Relaxed structures from a DFT study of the Mo adatom on Mo/Si-terminated A15 Mo3Si(211)

They can include metastable forms and reference structures, such as a clean host or a free molecule. Learned potentials proposed many of the starting structures, and made any amorphous part.

The clean face (30 Mo and 10 Si atoms), relaxed in r2SCAN with the first 16 atoms held:
40
Lattice="6.9069 0 0 0 8.4592 0 0 0 24" pbc="T T F"
Mo 2.59 0.705 6.5
Mo 4.317 4.934 6.5
Si 0 1.41 6.998
Mo 1.727 3.525 6.998
Si 0 5.639 6.998
Mo 5.18 7.754 6.998
Mo 4.317 2.115 7.497
Mo 2.59 6.344 7.497
Mo 6.043 3.525 8.494
Mo 0.863 7.754 8.494
Si 3.454 0 8.992
Mo 1.727 2.115 8.992
Si 3.454 4.23 8.992
Mo 5.18 6.344 8.992
Mo 6.043 0.705 9.491
Mo 0.863 4.934 9.491
Mo 4.32 2.126 10.474
Mo 2.587 6.356 10.474
Mo 1.736 0.686 10.992
Si 0.017 2.813 10.985
Mo 5.171 4.916 10.992
Si 6.89 7.043 10.985
Mo 2.59 3.521 11.503
Mo 4.317 7.751 11.503
Mo 6.086 0.715 12.456
Mo 0.821 4.945 12.456
Si 3.474 1.411 12.958
Mo 5.224 3.463 13.001
Si 3.433 5.64 12.958
Mo 1.683 7.692 13.001
Mo 0.933 2.11 13.497
Mo 5.974 6.34 13.497
Mo 2.742 3.633 14.456
Mo 4.165 7.862 14.456
Si 0.09 4.179 14.925
Si 6.817 8.408 14.925
Mo 5.13 2.041 14.956
Mo 1.777 6.27 14.956
Mo 2.415 0.818 15.261
Mo 4.492 5.048 15.261

A slab (60 Mo and 20 Si atoms), relaxed in r2SCAN with the first 32 atoms held:
80
Lattice="6.9069 -8.4592 0 6.9069 8.4592 0 0 0 24" pbc="T T F"
Mo 4.317 -3.525 6.5
Mo 2.59 0.705 6.5
Mo 9.497 0.705 6.5
Mo 4.317 4.934 6.5
Si 6.907 -7.049 6.998
Mo 8.634 -4.934 6.998
Si 6.907 -2.82 6.998
Mo 5.18 -0.705 6.998
Mo 12.087 -0.705 6.998
Si 6.907 1.41 6.998
Mo 8.634 3.525 6.998
Si 6.907 5.639 6.998
Mo 2.59 -2.115 7.497
Mo 9.497 -2.115 7.497
Mo 4.317 2.115 7.497
Mo 11.224 2.115 7.497
Mo 6.044 -4.934 8.494
Mo 0.863 -0.705 8.494
Mo 7.77 -0.705 8.494
Mo 6.043 3.525 8.494
Si 3.453 -4.23 8.992
Mo 5.18 -2.115 8.992
Si 3.454 0 8.992
Si 10.36 0 8.992
Mo 1.727 2.115 8.992
Mo 8.634 2.115 8.992
Si 3.454 4.23 8.992
Mo 5.18 6.344 8.992
Mo 7.77 -3.525 9.491
Mo 6.043 0.705 9.491
Mo 12.95 0.705 9.491
Mo 7.77 4.934 9.491
Mo 2.588 -2.103 10.475
Mo 9.495 -2.103 10.475
Mo 4.319 2.127 10.475
Mo 11.226 2.127 10.475
Si 6.924 -5.646 10.984
Mo 5.171 -3.542 10.992
Si 6.89 -1.416 10.984
Mo 1.736 0.687 10.992
Mo 8.643 0.687 10.992
Si 6.924 2.814 10.984
Mo 5.171 4.917 10.992
Si 6.89 7.043 10.984
Mo 9.497 -4.937 11.504
Mo 4.316 -0.708 11.504
Mo 11.223 -0.708 11.504
Mo 9.497 3.522 11.504
Mo 7.727 -3.514 12.456
Mo 6.087 0.716 12.456
Mo 12.994 0.716 12.456
Mo 7.727 4.945 12.456
Mo 5.225 -4.995 13.001
Si 3.433 -2.818 12.958
Si 10.34 -2.818 12.958
Mo 1.682 -0.766 13.001
Mo 8.589 -0.766 13.001
Si 3.474 1.412 12.958
Si 10.381 1.412 12.958
Mo 5.225 3.464 13.001
Mo 7.84 -6.348 13.496
Mo 5.974 -2.119 13.496
Mo 7.84 2.111 13.496
Mo 5.974 6.341 13.496
Mo 9.649 -4.825 14.456
Mo 4.165 -0.595 14.456
Mo 11.072 -0.595 14.456
Mo 9.649 3.634 14.456
Si 6.997 -4.28 14.926
Si 6.817 -0.05 14.926
Si 13.724 -0.05 14.926
Si 6.997 4.179 14.926
Mo 8.684 -2.188 14.955
Mo 5.13 2.042 14.955
Mo 12.037 2.042 14.955
Mo 8.684 6.271 14.955
Mo 4.492 -3.41 15.26
Mo 2.415 0.82 15.26
Mo 9.322 0.82 15.26
Mo 4.492 5.049 15.26

A slab (61 Mo and 20 Si atoms), relaxed in r2SCAN with the first 32 atoms held:
81
Lattice="6.9069 -8.4592 0 6.9069 8.4592 0 0 0 24" pbc="T T F"
Mo 4.317 -3.525 6.5
Mo 2.59 0.705 6.5
Mo 9.497 0.705 6.5
Mo 4.317 4.934 6.5
Si 6.907 -7.049 6.998
Mo 8.634 -4.934 6.998
Si 6.907 -2.82 6.998
Mo 5.18 -0.705 6.998
Mo 12.087 -0.705 6.998
Si 6.907 1.41 6.998
Mo 8.634 3.525 6.998
Si 6.907 5.639 6.998
Mo 2.59 -2.115 7.497
Mo 9.497 -2.115 7.497
Mo 4.317 2.115 7.497
Mo 11.224 2.115 7.497
Mo 6.044 -4.934 8.494
Mo 0.863 -0.705 8.494
Mo 7.77 -0.705 8.494
Mo 6.043 3.525 8.494
Si 3.453 -4.23 8.992
Mo 5.18 -2.115 8.992
Si 3.454 0 8.992
Si 10.36 0 8.992
Mo 1.727 2.115 8.992
Mo 8.634 2.115 8.992
Si 3.454 4.23 8.992
Mo 5.18 6.344 8.992
Mo 7.77 -3.525 9.491
Mo 6.043 0.705 9.491
Mo 12.95 0.705 9.491
Mo 7.77 4.934 9.491
Mo 2.584 -2.101 10.473
Mo 9.495 -2.102 10.472
Mo 4.321 2.124 10.484
Mo 11.222 2.127 10.473
Si 6.916 -5.641 10.955
Mo 5.178 -3.54 10.994
Si 6.895 -1.415 10.979
Mo 1.736 0.687 10.997
Mo 8.644 0.695 10.996
Si 6.92 2.818 10.983
Mo 5.173 4.916 11.003
Si 6.895 7.04 10.993
Mo 9.497 -4.931 11.493
Mo 4.315 -0.702 11.493
Mo 11.224 -0.716 11.5
Mo 9.493 3.525 11.502
Mo 7.744 -3.512 12.465
Mo 6.085 0.716 12.452
Mo 12.988 0.708 12.453
Mo 7.725 4.949 12.466
Mo 5.22 -4.989 12.993
Si 3.436 -2.824 12.951
Si 10.346 -2.836 12.97
Mo 1.698 -0.754 13.023
Mo 8.599 -0.765 13
Si 3.455 1.42 12.975
Si 10.384 1.418 12.96
Mo 5.219 3.465 13.019
Mo 7.795 -6.304 13.421
Mo 5.972 -2.097 13.488
Mo 7.824 2.118 13.493
Mo 5.978 6.348 13.518
Mo 4.22 -0.631 14.435
Mo 9.646 3.617 14.449
Mo 9.605 -4.868 14.527
Mo 11.071 -0.588 14.459
Si 6.993 -4.187 14.907
Si 13.751 -0.051 14.946
Si 6.839 -0.049 14.924
Si 6.978 4.194 14.929
Mo 1.808 -2.187 14.964
Mo 8.698 -2.16 14.97
Mo 5.112 1.984 14.962
Mo 12.119 2.02 14.996
Mo 4.476 -3.421 15.271
Mo 2.427 0.824 15.342
Mo 9.329 0.839 15.264
Mo 4.454 5.065 15.271
Mo 7.594 -6.323 16.153

A slab (61 Mo and 20 Si atoms), relaxed in r2SCAN with the first 32 atoms held:
81
Lattice="6.9069 -8.4592 0 6.9069 8.4592 0 0 0 24" pbc="T T F"
Mo 4.317 -3.525 6.5
Mo 2.59 0.705 6.5
Mo 9.497 0.705 6.5
Mo 4.317 4.934 6.5
Si 6.907 -7.049 6.998
Mo 8.634 -4.934 6.998
Si 6.907 -2.82 6.998
Mo 5.18 -0.705 6.998
Mo 12.087 -0.705 6.998
Si 6.907 1.41 6.998
Mo 8.634 3.525 6.998
Si 6.907 5.639 6.998
Mo 2.59 -2.115 7.497
Mo 9.497 -2.115 7.497
Mo 4.317 2.115 7.497
Mo 11.224 2.115 7.497
Mo 6.044 -4.934 8.494
Mo 0.863 -0.705 8.494
Mo 7.77 -0.705 8.494
Mo 6.043 3.525 8.494
Si 3.453 -4.23 8.992
Mo 5.18 -2.115 8.992
Si 3.454 0 8.992
Si 10.36 0 8.992
Mo 1.727 2.115 8.992
Mo 8.634 2.115 8.992
Si 3.454 4.23 8.992
Mo 5.18 6.344 8.992
Mo 7.77 -3.525 9.491
Mo 6.043 0.705 9.491
Mo 12.95 0.705 9.491
Mo 7.77 4.934 9.491
Mo 2.588 -2.105 10.473
Mo 9.494 -2.111 10.476
Mo 4.318 2.129 10.473
Mo 11.23 2.125 10.476
Si 6.925 -5.639 10.984
Mo 5.168 -3.543 10.993
Si 6.896 -1.412 10.987
Mo 1.736 0.692 10.994
Mo 8.639 0.682 11.004
Si 6.922 2.814 10.979
Mo 5.168 4.923 10.996
Si 6.892 7.047 10.973
Mo 9.504 -4.927 11.502
Mo 4.315 -0.707 11.496
Mo 11.222 -0.716 11.487
Mo 9.499 3.517 11.508
Mo 7.726 -3.507 12.451
Mo 6.077 0.717 12.455
Mo 12.988 0.717 12.45
Mo 7.735 4.936 12.453
Mo 5.217 -4.997 13.008
Si 3.426 -2.817 12.958
Si 10.335 -2.814 12.984
Mo 1.682 -0.765 12.995
Mo 8.595 -0.759 13.021
Si 3.469 1.415 12.956
Si 10.354 1.426 12.961
Mo 5.216 3.457 13.002
Mo 7.832 -6.336 13.49
Mo 5.968 -2.118 13.48
Mo 7.812 2.132 13.496
Mo 5.997 6.331 13.472
Mo 9.632 -4.837 14.456
Mo 4.161 -0.583 14.451
Mo 11.135 -0.581 14.46
Mo 9.634 3.619 14.473
Si 6.981 -4.275 14.933
Si 6.798 -0.036 14.898
Si 13.745 -0.034 14.917
Si 6.992 4.198 14.934
Mo 1.788 -2.174 14.96
Mo 11.991 2.03 14.953
Mo 5.117 2.083 14.966
Mo 8.693 -2.175 15.12
Mo 4.468 -3.388 15.256
Mo 2.421 0.816 15.265
Mo 9.229 0.801 15.34
Mo 4.504 5.111 15.327
Mo 10.369 -1.358 16.646

A slab (61 Mo and 20 Si atoms), relaxed in r2SCAN with the first 32 atoms held:
81
Lattice="6.9069 -8.4592 0 6.9069 8.4592 0 0 0 24" pbc="T T F"
Mo 4.317 -3.525 6.5
Mo 2.59 0.705 6.5
Mo 9.497 0.705 6.5
Mo 4.317 4.934 6.5
Si 6.907 -7.049 6.998
Mo 8.634 -4.934 6.998
Si 6.907 -2.82 6.998
Mo 5.18 -0.705 6.998
Mo 12.087 -0.705 6.998
Si 6.907 1.41 6.998
Mo 8.634 3.525 6.998
Si 6.907 5.639 6.998
Mo 2.59 -2.115 7.497
Mo 9.497 -2.115 7.497
Mo 4.317 2.115 7.497
Mo 11.224 2.115 7.497
Mo 6.044 -4.934 8.494
Mo 0.863 -0.705 8.494
Mo 7.77 -0.705 8.494
Mo 6.043 3.525 8.494
Si 3.453 -4.23 8.992
Mo 5.18 -2.115 8.992
Si 3.454 0 8.992
Si 10.36 0 8.992
Mo 1.727 2.115 8.992
Mo 8.634 2.115 8.992
Si 3.454 4.23 8.992
Mo 5.18 6.344 8.992
Mo 7.77 -3.525 9.491
Mo 6.043 0.705 9.491
Mo 12.95 0.705 9.491
Mo 7.77 4.934 9.491
Mo 2.588 -2.103 10.476
Mo 9.497 -2.111 10.48
Mo 4.323 2.121 10.468
Mo 11.224 2.127 10.472
Si 6.924 -5.634 10.982
Mo 5.172 -3.544 10.994
Si 6.892 -1.425 10.987
Mo 1.732 0.692 10.994
Mo 8.638 0.679 11.005
Si 6.925 2.813 10.984
Mo 5.171 4.924 10.994
Si 6.891 7.04 10.977
Mo 9.501 -4.942 11.479
Mo 4.32 -0.71 11.498
Mo 11.221 -0.715 11.498
Mo 9.494 3.521 11.507
Mo 7.748 -3.517 12.496
Mo 6.087 0.719 12.465
Mo 12.977 0.712 12.453
Mo 7.73 4.948 12.467
Si 3.484 1.39 12.94
Mo 5.227 -4.995 13.007
Si 3.439 -2.811 12.961
Si 10.343 -2.826 12.985
Mo 1.676 -0.763 13.001
Mo 8.594 -0.726 12.977
Si 10.377 1.426 12.958
Mo 5.236 3.462 12.994
Mo 7.82 -6.371 13.465
Mo 5.993 -2.126 13.505
Mo 7.823 2.132 13.514
Mo 5.984 6.366 13.479
Mo 9.652 -4.917 14.438
Mo 4.177 -0.602 14.457
Mo 11.086 -0.61 14.451
Mo 9.64 3.652 14.457
Si 6.824 -0.05 14.92
Si 13.715 -0.031 14.934
Si 6.949 4.211 14.933
Si 6.98 -4.293 15.007
Mo 1.77 -2.157 14.958
Mo 8.705 -2.193 15.03
Mo 5.161 2.043 14.953
Mo 12.016 2.065 14.973
Mo 9.329 0.826 15.25
Mo 4.472 -3.413 15.275
Mo 2.417 0.801 15.259
Mo 4.449 5.115 15.353
Mo 9.066 -3.988 16.558

A slab (61 Mo and 20 Si atoms), relaxed in r2SCAN with the first 32 atoms held:
81
Lattice="6.9069 -8.4592 0 6.9069 8.4592 0 0 0 24" pbc="T T F"
Mo 4.317 -3.525 6.5
Mo 2.59 0.705 6.5
Mo 9.497 0.705 6.5
Mo 4.317 4.934 6.5
Si 6.907 -7.049 6.998
Mo 8.634 -4.934 6.998
Si 6.907 -2.82 6.998
Mo 5.18 -0.705 6.998
Mo 12.087 -0.705 6.998
Si 6.907 1.41 6.998
Mo 8.634 3.525 6.998
Si 6.907 5.639 6.998
Mo 2.59 -2.115 7.497
Mo 9.497 -2.115 7.497
Mo 4.317 2.115 7.497
Mo 11.224 2.115 7.497
Mo 6.044 -4.934 8.494
Mo 0.863 -0.705 8.494
Mo 7.77 -0.705 8.494
Mo 6.043 3.525 8.494
Si 3.453 -4.23 8.992
Mo 5.18 -2.115 8.992
Si 3.454 0 8.992
Si 10.36 0 8.992
Mo 1.727 2.115 8.992
Mo 8.634 2.115 8.992
Si 3.454 4.23 8.992
Mo 5.18 6.344 8.992
Mo 7.77 -3.525 9.491
Mo 6.043 0.705 9.491
Mo 12.95 0.705 9.491
Mo 7.77 4.934 9.491
Mo 2.59 -2.102 10.472
Mo 9.491 -2.109 10.468
Mo 4.319 2.126 10.476
Mo 11.223 2.118 10.48
Si 6.922 -5.655 10.987
Mo 5.176 -3.55 11.005
Si 6.889 -1.417 10.984
Mo 1.735 0.686 10.994
Mo 8.642 0.694 10.994
Si 6.922 2.811 10.977
Mo 5.175 4.922 10.994
Si 6.89 7.055 10.982
Mo 9.494 -4.94 11.498
Mo 4.32 -0.708 11.507
Mo 11.22 -0.712 11.479
Mo 9.499 3.514 11.498
Mo 7.727 -3.511 12.465
Mo 6.084 0.718 12.467
Mo 12.972 0.713 12.496
Mo 7.744 4.942 12.453
Si 10.33 -2.839 12.94
Mo 5.22 -4.956 12.977
Si 3.437 -2.804 12.958
Mo 1.68 -0.766 13.007
Mo 8.579 -0.767 12.993
Si 3.468 1.419 12.961
Si 10.377 1.403 12.985
Mo 5.231 3.466 13.001
Mo 7.821 -6.356 13.505
Mo 5.991 -2.098 13.515
Mo 7.83 2.136 13.48
Mo 5.994 6.317 13.465
Mo 11.068 -0.688 14.438
Mo 9.636 -4.831 14.457
Mo 4.174 -0.577 14.457
Mo 9.635 3.619 14.451
Si 6.99 -4.28 14.921
Si 6.865 -0.019 14.934
Si 7.006 4.199 14.934
Mo 1.798 -2.165 14.973
Mo 8.652 -2.186 14.953
Si 13.74 -0.064 15.007
Mo 12.016 2.037 15.029
Mo 5.138 2.072 14.958
Mo 4.484 -3.403 15.25
Mo 2.435 0.816 15.275
Mo 4.49 5.031 15.259
Mo 9.365 0.884 15.353
Mo 11.657 0.243 16.557
